Relaxed structures from a DFT study of an O vacancy near the interface of HfO2/SiO2 on Si(001)

They can include metastable forms and reference structures, such as a clean host or a free molecule. Learned potentials proposed many of the starting structures, and made any amorphous part.

A periodic cell (H8Hf66O259Si244), relaxed in HSE06:
577
Lattice="10.8885 10.8885 0 -10.8885 10.8885 0 1.0762 -0.3654 37.9438" pbc="T T T"
O -8.018 13.59 0.15
O -2.531 8.129 0.213
O 2.866 13.601 0.155
O -2.562 18.995 0.215
Si -1.335 9.223 0.28
Si -6.856 14.728 0.285
Si 4.04 14.727 0.289
Si -1.418 20.146 0.266
Si 1.612 1.706 0.428
Si 1.909 7.096 0.376
Si -6.768 9.382 0.425
Si 4.083 9.359 0.409
Si 1.6 12.61 0.42
Si 2.017 17.936 0.37
Si -3.643 6.981 0.484
Si -3.681 17.856 0.501
Si -1.696 3.557 0.618
Si -3.369 12.677 0.573
Si 7.512 12.673 0.574
Si -1.702 14.46 0.617
Si 0.254 19.029 1.544
Si -8.044 10.928 1.629
Si 2.829 10.928 1.617
Si 2.982 5.464 1.656
Si -5.229 8.184 1.732
Si 0.251 8.161 1.667
Si 5.626 8.185 1.734
Si -2.367 10.894 1.685
Si 8.484 10.893 1.714
Si -5.208 13.663 1.657
Si 5.681 13.66 1.66
Si 3.037 16.343 1.712
Si -2.559 5.38 1.795
Si -2.573 16.269 1.802
Si 0.11 2.742 1.856
Si 0.111 13.651 1.854
Si -1.105 6.772 3.037
Si -9.352 9.523 2.998
Si -3.827 9.567 3.025
Si 1.546 9.56 3.049
Si 7.028 9.562 3.038
Si -6.605 12.261 2.977
Si 4.277 12.256 2.971
Si -1.095 17.677 2.992
Si -3.953 4.104 3.15
Si 1.562 4.152 3.053
Si -6.53 6.796 3.113
Si 4.312 6.79 3.088
Si 1.569 15.045 3.064
Si -1.102 1.278 3.191
Si -1.098 12.179 3.183
Si -3.962 14.993 3.154
Si -2.533 2.701 4.429
Si -7.964 8.182 4.376
Si -2.485 8.161 4.378
Si 2.923 8.184 4.391
Si -5.239 10.907 4.369
Si 5.633 10.908 4.379
Si -7.955 13.625 4.366
Si -2.536 13.592 4.428
Si 2.934 13.622 4.37
Si 0.22 16.373 4.435
Si -2.484 19.047 4.359
Si -5.236 5.463 4.527
Si 0.224 5.467 4.451
Si 5.625 5.466 4.509
Si -10.627 10.825 4.491
Si 0.255 10.855 4.515
Si -6.591 9.539 5.746
Si -1.151 4.076 5.774
Si 4.252 4.078 5.791
Si -3.832 6.831 5.803
Si 1.574 6.838 5.779
Si 7.048 6.829 5.782
Si -1.149 9.495 5.796
Si 4.295 9.537 5.76
Si -3.9 12.247 5.771
Si 6.986 12.247 5.77
Si -9.278 12.255 5.775
Si 1.612 12.27 5.794
Si -1.152 14.976 5.762
Si 4.258 14.965 5.791
Si 1.577 17.729 5.77
Si -1.152 20.377 5.785
Si 0.219 2.716 7.128
Si 2.915 5.466 7.13
Si -5.226 8.188 7.133
Si 5.668 8.185 7.132
Si -7.929 10.902 7.143
Si -2.523 10.883 7.109
Si 8.367 10.88 7.103
Si -5.248 13.614 7.125
Si 0.215 13.622 7.131
Si 5.642 13.613 7.129
Si -2.5 16.334 7.145
Si 2.915 16.355 7.125
Si -2.492 5.443 7.157
Si 0.211 8.154 7.16
Si 2.956 10.903 7.153
Si 0.211 19.041 7.153
Si -1.169 1.353 8.466
Si -3.886 4.077 8.487
Si 1.564 4.109 8.481
Si -6.593 6.806 8.482
Si -1.142 6.802 8.528
Si 4.299 6.805 8.482
Si -9.313 9.526 8.482
Si -3.859 9.544 8.494
Si 1.575 9.526 8.49
Si 7.033 9.543 8.492
Si -1.169 12.249 8.467
Si -6.571 12.264 8.51
Si 4.318 12.264 8.514
Si -3.887 14.967 8.483
Si 1.564 15.005 8.484
Si -1.146 17.69 8.52
Si 2.957 2.78 9.826
Si -5.238 5.442 9.85
Si -7.936 8.178 9.846
Si 2.956 8.178 9.848
Si 0.171 10.866 9.818
Si 11.062 10.862 9.817
Si -2.539 13.594 9.843
Si 8.351 13.591 9.843
Si 2.956 13.67 9.826
Si 0.213 5.438 9.875
Si 5.652 5.441 9.85
Si -2.52 8.174 9.868
Si 8.371 8.173 9.867
Si -5.193 10.91 9.859
Si 5.698 10.909 9.858
Si 0.209 16.331 9.874
Si 1.565 1.374 11.059
Si 1.565 12.265 11.06
Si -1.201 4.081 11.183
Si -3.899 6.814 11.207
Si 1.588 6.818 11.205
Si 6.991 6.813 11.206
Si -6.532 9.531 11.185
Si 4.359 9.531 11.186
Si -1.202 14.971 11.183
Si 1.585 17.709 11.205
Si 4.318 4.102 11.259
Si -1.18 9.536 11.252
Si 9.71 9.534 11.252
Si -3.86 12.245 11.275
Si 7.029 12.244 11.275
Si 4.318 14.992 11.259
Si 0.176 2.65 12.417
Si -7.919 10.97 12.389
Si 2.97 10.971 12.389
Si 0.175 13.54 12.417
Si -2.549 5.46 12.558
Si 2.968 5.514 12.593
Si -5.206 8.178 12.62
Si 0.222 8.171 12.564
Si 5.685 8.178 12.62
Si -5.21 13.616 12.646
Si 5.678 13.616 12.645
Si -2.549 16.35 12.56
Si 2.966 16.404 12.592
Si 0.222 19.059 12.568
Si -2.556 10.847 12.684
Si 8.334 10.846 12.683
Si 1.532 4.041 13.69
Si -9.219 9.603 13.73
Si 1.67 9.603 13.729
Si 1.531 14.93 13.69
Si -1.157 6.814 13.913
Si -6.609 12.201 13.915
Si -1.101 12.209 13.91
Si 4.279 12.202 13.915
Si 9.788 12.208 13.911
Si -1.158 17.703 13.916
Si -6.636 6.922 14.035
Si 4.254 6.922 14.036
Si -3.876 15.011 14.011
Si 7.013 15.011 14.008
Si -3.883 9.477 14.137
Si 7.007 9.477 14.137
Si 0.045 5.177 15.048
Si 0.045 16.065 15.05
Si 0.564 0.184 15.147
Si 2.621 2.518 15.052
Si 0.563 11.072 15.146
Si 2.621 13.408 15.051
Si -2.163 2.966 15.168
Si -7.607 8.778 15.205
Si 3.281 8.779 15.204
Si -5.788 10.401 15.216
Si 5.101 10.402 15.215
Si -2.163 13.854 15.17
Si -5.033 5.767 15.299
Si 5.855 5.768 15.301
Si -2.645 7.843 15.451
Si 8.243 7.843 15.454
O 1.563 1.395 15.585
O -1.048 4.081 15.646
O 1.563 12.283 15.583
O -1.048 14.969 15.648
O -3.825 6.763 15.751
O 7.064 6.764 15.754
H 0.83 5.8 16.136
H 0.829 16.687 16.138
O 3.042 3.332 16.392
O 3.04 14.221 16.392
O 0.322 10.253 16.547
O -2.717 13.085 16.5
O 8.17 13.087 16.498
O 0.322 21.14 16.548
H -5.508 10.829 16.616
H 5.381 10.829 16.616
O 5.122 5.406 16.709
O 2.501 8.665 16.674
O 5.124 16.29 16.707
O 2.5 19.551 16.674
O -1.974 8.1 16.936
O -1.975 18.989 16.94
Si 1.294 9.372 17.521
Si 1.294 20.259 17.521
Si 2.58 3.393 17.94
Si 2.58 14.282 17.941
O -4.419 14.437 17.887
O 6.468 14.432 17.891
O -0.848 5.931 17.982
Si -3.03 13.615 17.996
Si 7.859 13.613 17.994
O -0.849 16.82 17.984
O 1.064 3.998 18.069
Si 5.311 4.649 18.113
O 1.064 14.887 18.071
Si 5.311 15.535 18.113
Si -1.094 7.519 18.18
O 0.343 8.258 18.204
Si -1.094 18.408 18.184
O 0.343 19.147 18.206
O -1.671 3.494 18.473
O -1.671 14.382 18.476
O 3.822 4.214 18.614
Si -0.392 4.51 18.634
O -8.231 12.801 18.555
O 2.658 12.801 18.556
O 3.821 15.104 18.613
Si -0.393 15.399 18.636
O -8.92 10.272 18.681
O 1.967 10.273 18.682
O -3.427 12.404 18.962
O 7.468 12.399 18.959
O -4.949 5.569 19.287
O 5.938 5.569 19.289
Si -8.829 11.661 19.512
Si 2.059 11.662 19.513
O -1.864 7.764 19.615
O -1.864 18.653 19.619
O 0.556 1.273 19.884
O 0.555 12.165 19.883
O -4.231 10.092 19.973
O 6.66 10.09 19.971
O -0.185 4.744 20.206
Si -3.362 11.449 20.249
Si 7.529 11.447 20.248
O -0.185 15.634 20.208
O -1.769 11.159 20.446
O 9.121 11.155 20.449
Si -4.517 5.199 20.804
Si -4.517 16.087 20.806
O -7.962 11.499 20.858
O 2.924 11.499 20.86
Si -0.503 1.042 21.054
O -3.077 4.547 21.091
Si -0.505 11.933 21.052
O -3.077 15.435 21.092
Si -1.693 8 21.214
Si -1.695 18.889 21.218
Hf -4.899 8.813 21.296
Hf 5.99 8.812 21.294
O -5.622 15.065 21.442
O 5.265 15.066 21.439
O -4.525 6.673 21.498
O 6.364 6.673 21.501
O -0.536 8.959 21.611
O -3.824 12.112 21.638
O 7.065 12.113 21.635
O -0.538 19.847 21.618
O 3.241 5.781 21.673
O 3.24 16.67 21.674
Hf -1.183 4.477 21.821
Hf -1.183 15.368 21.823
O -0.86 2.427 21.893
O -6.743 8.249 21.879
O 4.146 8.249 21.883
O -0.861 13.317 21.893
O -3.042 8.568 22.027
O 7.845 8.569 22.031
O -1.578 6.587 22.06
O -1.581 17.476 22.064
O 2.841 3.171 22.175
Si 3.877 4.39 22.2
O 1.552 7.725 22.152
O 2.84 14.06 22.176
Si 3.876 15.28 22.199
O 1.551 18.615 22.154
O 0.152 0.295 22.335
O 0.15 11.184 22.333
Si 3.011 7.21 22.374
Si 3.011 18.1 22.374
O -5.478 10.274 22.578
O 5.412 10.275 22.575
Hf -7.761 11.947 22.771
Hf 3.127 11.947 22.774
O 0.38 4.82 23.148
Hf 0.693 9.256 23.128
O 0.379 15.712 23.15
Hf 0.693 20.144 23.132
Hf -3.318 6.65 23.318
O -8.298 9.982 23.281
O 2.589 9.981 23.279
Hf -3.32 17.539 23.323
Hf -4.317 11.755 23.527
Hf 6.572 11.755 23.524
O -6.008 12.841 23.574
O 4.883 12.844 23.571
O 1.579 1.839 23.723
O 1.577 12.729 23.722
O -4.426 5.028 23.826
O -4.428 15.917 23.832
O 3.831 4.62 23.854
O -2.042 4.885 23.941
Hf -0.46 12.453 23.948
O 3.832 15.511 23.853
O -2.043 15.773 23.945
Hf -0.458 1.563 23.951
O 3.342 7.23 24.046
O -5.014 7.627 24.042
O 5.873 7.626 24.046
O -2.491 12.893 24.004
O 8.401 12.892 24.002
O 3.343 18.122 24.046
Hf -6.451 9.214 24.129
Hf 4.438 9.213 24.124
Hf 1.834 3.849 24.179
Hf 1.834 14.738 24.179
Hf -0.471 6.054 24.723
O 0.567 7.849 24.659
O -0.256 10.633 24.731
O 10.636 10.633 24.738
Hf -0.472 16.941 24.729
O 0.566 18.737 24.663
O -2.169 7.459 24.774
O -2.171 18.345 24.781
O -4.679 10.175 24.897
O 6.213 10.174 24.894
Hf 5.032 5.938 24.996
Hf -3.398 14.516 25.018
Hf 7.494 14.516 25.016
Hf 5.036 16.827 24.992
O -7.185 11.238 25.074
O 3.705 11.241 25.064
O 0.11 3.08 25.262
O 0.108 13.972 25.26
O 1.366 5.504 25.453
O -4.324 12.585 25.528
O 6.567 12.586 25.524
O 1.367 16.392 25.456
Hf -6.362 13.096 25.707
Hf 4.53 13.097 25.706
O 2.704 3.027 25.897
O 2.706 13.914 25.894
O -5.313 14.915 25.938
O 5.579 14.915 25.932
Hf 2.15 7.333 26.01
O -7.186 8.792 26.028
O 3.702 8.793 26.023
Hf 2.15 18.222 26.014
O -4.197 6.285 26.328
O 6.687 6.291 26.333
O 3.745 6.042 26.516
O -2.289 9.792 26.512
O 8.604 9.785 26.521
O 3.748 16.932 26.51
O -1.111 6.012 26.598
O -1.109 16.905 26.605
Hf -2.595 7.602 26.773
Hf 8.293 7.599 26.782
Hf -0.37 10.448 26.786
Hf 10.523 10.445 26.794
Hf -4.071 10.663 26.757
Hf 6.82 10.662 26.755
O 1.454 0.79 26.868
O -2.908 3.769 26.912
O 1.276 9.142 26.867
Hf -7.874 10.487 26.917
Hf 3.014 10.49 26.906
O 1.45 11.68 26.857
O -2.913 14.663 26.913
O 1.276 20.026 26.876
O -0.967 12.365 27.045
O -0.961 1.473 27.052
Hf 0.933 2.728 27.166
Hf 0.93 13.617 27.162
O 4.687 11.805 27.345
O -6.207 11.811 27.353
O -4.383 8.838 27.559
O 6.502 8.843 27.565
Hf -4.382 4.933 27.896
Hf -4.39 15.827 27.899
O -0.919 7.958 28
O -0.919 18.839 28.022
O 1.93 6.916 28.065
O 1.937 17.804 28.069
O -0.507 3.931 28.199
O -3.638 12.049 28.184
O 7.256 12.047 28.18
O -0.511 14.821 28.207
O 2.237 3.798 28.331
O 2.235 14.691 28.323
Hf -2.025 13.405 28.381
Hf 8.869 13.403 28.386
Hf 3.365 5.487 28.508
O -2.867 6.194 28.542
O -5.99 14.59 28.478
O 4.904 14.585 28.468
Hf 3.376 16.372 28.495
O -2.871 17.079 28.544
Hf -0.936 5.878 28.732
Hf -0.939 16.765 28.744
O -5.671 6.411 28.846
O 5.206 6.417 28.852
O -8.123 9.729 28.879
O 2.775 9.73 28.864
O -0.278 10.348 28.864
O 10.621 10.343 28.874
Hf 0.827 8.535 28.963
Hf 0.828 19.413 28.979
Hf -5.304 12.791 29.203
Hf 5.591 12.785 29.203
O 0.917 1.887 29.378
Hf -5.109 8.344 29.392
Hf 5.761 8.353 29.395
O 0.916 12.775 29.355
O -3.601 14.374 29.411
O 7.292 14.368 29.413
O -5.486 10.493 29.641
O 5.401 10.508 29.65
O -7.162 12.412 29.915
O 3.724 12.415 29.898
O 0.162 6.964 30.095
O 0.171 17.836 30.113
Hf 2.351 2.99 30.221
Hf 2.351 13.873 30.205
O -1.63 12.778 30.268
O 9.259 12.764 30.271
O 2.876 5.12 30.391
O -3.494 8.239 30.374
O 7.369 8.211 30.381
O 2.898 16.005 30.381
Hf -7.273 10.373 30.524
Hf 3.601 10.385 30.52
Hf -0.003 11.395 30.579
Hf 10.889 11.384 30.591
O -1.346 4.642 30.752
O -1.362 15.553 30.773
O -6.463 8.486 30.894
O 4.416 8.509 30.902
O 0.914 9.386 30.866
O 0.897 20.255 30.888
O -5.042 13.397 31.248
O 5.848 13.401 31.248
Hf 7.924 14.135 31.403
Hf -2.975 14.155 31.4
O 1.941 0.851 31.62
O 1.933 11.768 31.602
O 1.067 3.696 31.691
O 1.055 14.592 31.661
Si 7.706 8.407 31.945
Si -3.161 8.452 31.937
Si -0.309 4.502 31.969
Si -0.314 15.396 31.979
O 3.51 3.412 32.089
O -3.791 4.935 32.102
Hf 0.284 7.885 32.118
O 3.507 14.294 32.072
O -3.846 15.822 32.104
Hf 0.268 18.762 32.142
O 2.412 7.22 32.228
O -1.698 7.913 32.212
O -1.721 18.739 32.202
O -3.425 9.996 32.305
O 7.461 9.953 32.316
O -1.004 11.009 32.282
O 9.874 10.99 32.283
O 2.413 18.104 32.26
Hf 2.51 5.207 32.497
Si -6.062 13.497 32.52
Si 4.826 13.501 32.519
Hf 2.499 16.083 32.459
O 0.331 5.838 32.586
O -3.066 12.627 32.64
O 7.811 12.597 32.635
O 0.354 16.712 32.62
O -7.653 9.841 32.686
O 3.199 9.864 32.679
O -4.347 7.623 32.762
O 6.498 7.594 32.767
Si 8.403 11.135 32.927
Si -2.473 11.166 32.926
O -6.638 12.018 32.884
O 4.242 12.023 32.879
O 4.712 5.968 33.017
Hf -6.812 7.949 32.963
Hf 4.041 7.979 32.972
Si -8.136 11.354 32.996
Si 2.731 11.382 32.988
O 4.793 16.865 33
O -1.104 3.589 33.087
Si -4.445 5.976 33.114
Si 6.365 5.951 33.124
O -1.106 14.494 33.1
O 0.421 8.686 33.92
O -5.457 14.196 33.862
O 5.434 14.194 33.86
O 0.294 19.603 33.936
O 1.952 0.731 34.335
O 1.917 11.682 34.312
O 2.266 5.37 34.443
O 2.454 16.115 34.418
O -3.561 5.896 34.488
O 8.246 10.938 34.548
O -2.628 10.971 34.546
O -3.698 16.738 34.525
Si -0.876 3.384 34.736
O 3.344 7.73 34.813
Si -0.896 14.332 34.755
O 3.419 18.534 34.819
O 0.64 2.821 35.081
O 0.627 13.777 35.103
O 3.483 2.528 35.337
O -1.185 4.839 35.34
O -1.35 7.351 35.291
O -2.088 13.398 35.275
O 3.489 13.415 35.345
O 8.808 13.356 35.252
O -1.256 15.8 35.312
O -1.625 18.349 35.261
Si 2.191 6.691 35.395
Si 0.18 7.988 35.357
Si -5.779 13.674 35.385
Si 5.113 13.671 35.384
Si 2.455 17.365 35.438
Si -0.132 19.025 35.37
Si 1.972 1.905 35.459
Si -2.277 6.044 35.485
O -4.683 12.462 35.534
O 6.202 12.451 35.526
Si 1.958 12.838 35.456
Si -2.403 16.95 35.492
Si -3.071 12.137 35.568
Si 7.81 12.112 35.565
O 0.946 17.879 35.73
O -5.468 14.684 36.627
O 5.44 14.672 36.631
O -0.083 20.101 36.616
O 0.197 9.034 36.653
O 1.89 1.218 36.921
O 2.456 6.128 36.911
O 1.873 12.138 36.914
O 2.879 16.797 36.901
O -2.958 6.02 36.958
O -3.028 16.886 36.987
H 5.794 9.572 37.139
O -2.73 11.675 37.067
O 8.147 11.668 37.07
H -0.13 3.602 37.232
H -5.055 9.596 37.156
H -0.147 14.523 37.232
O -6.779 7.889 37.901
O 4.079 7.858 37.88
